Relaxed point defects in Mg3CdSe4 (P-43m)

Each is one defect in a periodic cell, named by the atoms that it adds and removes. Nearby atoms may have rearranged, and its site needn't be the most stable one. Unless it was free, the lattice is the bulk crystal's, which may come from another functional.

One Mg vacancy (Cd8Mg23Se32), relaxed in r2SCAN+rVV10:
63
Lattice="11.9401 0 0 0 11.9401 0 11.9401 11.9401 11.9401" pbc="T T T"
Cd 5.941 0.012 0.012
Mg 2.981 8.936 0.037
Mg 8.95 8.953 0.01
Mg 3.017 3.107 0.143
Mg 8.967 3.071 0.055
Cd 11.792 5.898 0.072
Se 7.532 1.489 1.489
Se 4.663 4.49 1.48
Se 1.533 7.429 1.503
Se 10.432 4.365 1.605
Se 7.481 7.558 1.551
Se 10.417 10.386 1.603
Se 4.349 10.489 1.552
Se 13.512 2.127 2.127
Mg 3.017 5.827 2.863
Mg 8.967 5.915 2.899
Mg 6.095 2.985 2.985
Mg 5.867 8.955 2.985
Mg 12.065 8.955 2.985
Mg 8.967 11.995 3.071
Mg 14.958 12.083 3.107
Se 13.512 3.843 3.843
Se 16.29 7.421 4.418
Se 10.417 7.525 4.368
Se 7.481 10.352 4.419
Se 10.432 13.545 4.365
Se 7.532 4.481 4.481
Se 13.473 10.481 4.467
Se 4.663 13.42 4.49
Mg 14.958 14.803 5.827
Mg 14.921 8.975 5.934
Cd 11.792 12.012 5.898
Mg 8.967 14.839 5.915
Cd 17.882 5.958 5.958
Mg 8.95 8.957 5.96
Cd 6.077 11.857 6.053
Cd 11.63 6.164 6.164
Se 13.473 13.443 7.429
Se 16.29 16.358 7.421
Se 7.494 7.479 7.479
Se 13.477 7.466 7.466
Se 10.412 10.397 7.513
Se 16.371 10.391 7.519
Se 10.417 16.308 7.525
Se 19.421 13.491 7.558
Mg 14.921 11.977 8.936
Mg 11.959 8.955 8.955
Mg 17.933 8.955 8.955
Mg 20.89 11.95 8.953
Mg 12.065 14.925 8.955
Mg 17.808 14.925 8.955
Mg 14.921 17.874 8.975
Mg 20.89 17.9 8.957
Se 13.477 10.444 10.444
Se 19.435 10.431 10.431
Se 10.417 13.543 10.386
Se 19.421 16.359 10.352
Se 10.412 19.453 10.397
Se 16.371 19.459 10.391
Se 16.29 13.492 10.489
Se 13.473 16.407 10.481
Cd 23.57 11.746 11.746
Cd 18.017 17.993 11.857
